Relaxed point defects in Ba5Au2O8 (I4/mmm)

Each is one defect in a periodic cell, named by the atoms that it adds and removes. Nearby atoms may have rearranged, and its site needn't be the most stable one. Unless it was free, the lattice is the bulk crystal's, which may come from another functional.

Au in place of one Ba atom (Au9Ba19O32, charge -2, atomic moments summing to 0.9 μB), loosely relaxed in r2SCAN:
60
Lattice="8.6629 0 -7.0102 0 -8.6629 -7.0102 0 8.6629 -7.0102" pbc="T T T"
Ba 6.79 1.829 -17.561
Ba 6.817 -2.015 -17.519
Au 4.39 -0.075 -15.833
Au 8.642 4.339 -15.778
Au 8.655 -4.421 -15.709
O 2.372 -0.067 -15.669
O 6.434 -0.09 -15.707
O 8.648 2.3 -15.688
O 8.628 6.382 -15.668
Ba 6.173 2.417 -14.122
Ba 6.234 -2.432 -14.026
Ba 8.637 -0.029 -14.023
O 6.329 0.062 -12.462
O 4.072 2.133 -12.459
O 8.597 -6.29 -12.379
O 8.576 -2.227 -12.338
O 2.197 -0.129 -12.252
Au 4.246 -0.008 -12.34
O 6.544 -4.357 -12.229
Au 8.589 -4.272 -12.215
O 6.643 4.304 -12.22
O 2.056 -4.398 -12.061
O 4.331 -2.115 -12.13
O 4.359 6.612 -12.097
O 1.919 4.489 -11.867
Ba 1.92 1.981 -10.671
Ba 4.413 -4.41 -10.619
Ba 6.68 1.977 -10.613
Ba 6.651 -1.847 -10.528
Ba 1.975 -1.985 -10.421
Ba 4.255 4.411 -10.417
O 4.494 -6.746 -9.172
O 4.266 2.054 -8.976
O 6.613 -4.303 -8.939
O 6.541 4.329 -8.907
O 4.306 -2.021 -8.82
Au 4.266 0.017 -8.802
O 8.536 2.19 -8.787
O 2.021 4.34 -8.777
O 4.306 6.544 -8.81
O 2.232 0.018 -8.663
O 6.294 0.042 -8.734
O 2.142 -4.593 -8.577
O 0.061 -2.335 -8.573
Ba 6.233 2.326 -7.086
Ba 0.395 -8.268 -7.014
Au 2.999 -5.668 -7.013
Ba 6.389 -2.274 -7.015
Ba 2.359 2.356 -7.012
Ba 2.417 -2.492 -6.916
Ba 2.326 6.232 -6.942
O 6.38 -0.036 -5.37
O 0.02 2.229 -5.364
O 2.3 -0.014 -5.348
Au 4.339 -0.022 -5.26
O 0.045 6.292 -5.294
O 4.341 2.019 -5.248
Au 0.019 4.264 -5.227
Ba 1.833 -1.875 -3.476
Ba 1.982 1.921 -3.354

One Ba vacancy (Au16Ba39O64, charge -2), relaxed in r2SCAN:
119
Lattice="0 0 -14.0203 -8.6629 8.6629 -7.0102 8.6629 8.6629 -7.0102" pbc="T T T"
O -2.041 12.986 -22.881
O 2.042 12.986 -22.881
Au 0.001 12.989 -22.771
O 0 10.955 -22.678
O 0.001 15.033 -22.647
Ba -2.473 11.053 -21.031
Ba 2.474 11.053 -21.031
O -2.254 8.663 -19.39
O 2.255 8.663 -19.39
O 0.001 10.955 -19.384
O 0.001 15.032 -19.415
O -6.309 8.663 -19.277
O 6.31 8.663 -19.277
Au 0.001 12.989 -19.292
O -4.34 6.625 -19.152
O 4.34 6.624 -19.152
Au -4.299 8.663 -19.235
Au 4.3 8.663 -19.236
O -4.339 10.702 -19.151
O 4.341 10.702 -19.151
O -2.041 12.985 -19.181
O 2.042 12.985 -19.18
Ba -6.727 6.73 -17.501
Ba -1.924 6.739 -17.525
Ba 1.925 6.74 -17.525
Ba 6.729 6.729 -17.501
Ba -1.923 10.587 -17.526
Ba 1.925 10.587 -17.525
O -2.038 4.321 -15.9
O 2.04 4.322 -15.901
O -4.321 6.622 -15.87
O 4.323 6.622 -15.87
O -4.321 10.705 -15.869
O 4.322 10.705 -15.869
O -2.038 13.006 -15.901
O 2.039 13.006 -15.9
O 0.001 2.352 -15.775
Au 0.001 4.361 -15.817
Au -4.325 8.663 -15.756
Au 4.326 8.663 -15.756
Au 0 12.966 -15.817
O 0 14.976 -15.775
O 0.001 6.407 -15.662
O -2.29 8.663 -15.666
O 2.292 8.663 -15.666
O 0.001 10.921 -15.662
O -6.368 8.663 -15.635
O 6.37 8.663 -15.635
Ba -2.124 2.124 -14.021
Ba 2.126 2.125 -14.021
Ba -6.247 6.247 -14.021
Ba -2.388 6.188 -14.02
Ba 2.39 6.188 -14.021
Ba 6.248 6.247 -14.021
Ba 0.001 8.663 -14.021
Ba -2.389 11.138 -14.021
Ba 2.389 11.139 -14.021
O 0.001 6.406 -12.379
O -6.368 8.663 -12.406
O -2.29 8.663 -12.376
O 2.291 8.663 -12.375
O 6.37 8.663 -12.406
O 0.001 10.919 -12.38
O 0.001 2.35 -12.267
Au -4.325 8.663 -12.285
Au 4.326 8.663 -12.285
O 0 14.975 -12.267
Au 0.001 4.36 -12.225
O -4.321 6.622 -12.173
O 4.322 6.622 -12.173
O -4.321 10.704 -12.172
O 4.323 10.705 -12.172
Au 0.001 12.965 -12.225
O -2.038 4.32 -12.142
O 2.039 4.32 -12.142
O -2.038 13.004 -12.141
O 2.039 13.005 -12.141
Ba -1.935 1.934 -10.49
Ba 1.936 1.935 -10.49
Ba -4.331 4.332 -10.516
Ba 4.332 4.332 -10.516
Ba -6.727 6.729 -10.541
Ba -1.924 6.739 -10.516
Ba 1.925 6.739 -10.516
Ba 6.728 6.729 -10.541
Ba -1.924 10.587 -10.516
Ba 1.925 10.587 -10.516
O -2.041 4.341 -8.861
O 2.042 4.341 -8.861
O -4.34 6.625 -8.891
O 4.341 6.624 -8.891
O -4.339 10.702 -8.891
O 4.341 10.702 -8.89
Au 0 4.338 -8.75
O -6.309 8.664 -8.765
Au -4.299 8.663 -8.807
Au 4.3 8.663 -8.806
O 6.31 8.663 -8.765
O 0.001 6.372 -8.658
O -2.254 8.663 -8.652
O 2.255 8.663 -8.652
O 0 2.294 -8.627
Ba 0.001 0 -7.011
Ba -2.415 2.416 -7.011
Ba 2.416 2.416 -7.011
Ba -2.473 6.274 -7.01
Ba 2.474 6.273 -7.01
Ba -6.538 6.54 -7.011
Ba 6.538 6.539 -7.01
Ba 0 8.663 -7.011
O 0.001 2.294 -5.395
O 0.001 6.371 -5.364
Au 0.001 4.337 -5.271
O -2.041 4.341 -5.161
O 2.042 4.341 -5.161
Ba -1.934 1.934 -3.531
Ba 1.935 1.934 -3.531
Ba -4.331 4.332 -3.505
Ba 4.332 4.332 -3.506
